VMo5Si2 (P-4m2)

This crystal was modelled from VMo5Ge2 (P-4m2; itself a constructed crystal) by replacing Ge by Si.

We optimised the atoms and lattice with plane-wave r2SCAN in VASP, keeping the symmetry. We then ran the hybrid HSE06 (VASP) and RPA@r2SCAN (VASP) on the result. For comparison we relaxed it with the machine-learned potential MACE-MPA-0.

Computing times, on virtual CPUs of a shared Intel Xeon server
Method | k-points | One run
r2SCAN (VASP) | 7×7×7 | 5 min on 1 CPU
TM (VASP) | 7×7×7 | 79 s on 4 CPUs
r2SCAN+rVV10 (VASP) | 7×7×7 | 5.8 min on 1 CPU
HSE06 (VASP) | 6×6×6 | 12 min on 16 CPUs
RPA@r2SCAN (VASP) | n/a | 2.3 h on 16 CPUs
MACE-MPA-0 | n/a | under 1 s on 1 CPU
One run is the wall time to compute the 8-atom cell from scratch, at fixed geometry with those k-points, plus any analysis of its bands, orbitals and charges, which differs between methods. HSE06 (VASP) takes its exact exchange from every second k-point along each axis. The RPA's time for a cell covers about twenty starts of its program, on the primitive cell and several k-meshes, which count as one run.

The RPA's numerical error is about 5 meV per atom in a crystal with a clear gap and 15 in one without, or at times three times that, so it doesn't resolve smaller differences. HSE06 tends to make a metal's bands too wide and its moments too large, so a GGA is often nearer to measurement. The density of states is a broadened average over interpolated bands, and can be 20% or more from the value at the Fermi level itself.

The crystal is tetragonal (P-4m2). Its primitive cell in POSCAR format:
VMo5Si2
1.0
4.881 0 0
0 4.881 0
0 0 4.8035
V Si Mo
1 2 5
Direct
0 0 0
0.5 0 0.754
0 0.5 0.246
0 0 0.5
0.5 0.2491 0.2497
0.2491 0.5 0.7503
0.5 0.7509 0.2497
0.7509 0.5 0.7503

Property | Method and value
Formation energy (eV/atom) | r2SCAN gives −0.395, RPA@r2SCAN gives −0.349, MACE-MPA-0 gives −0.371
Volume per atom (Å³) | r2SCAN gives 14.30, MACE-MPA-0 gives 14.62
Bulk modulus (GPa) | MACE-MPA-0 gives 262
Density of states at E_F (states/eV per atom) | r2SCAN gives 0.47, HSE06 gives 0.38

It has no band gap in r2SCAN, and the states at the Fermi level are mainly Mo d and V d. It has none in HSE06 either.

At 0 K, MACE-MPA-0 finds no imaginary vibration in a supercell of 64 atoms.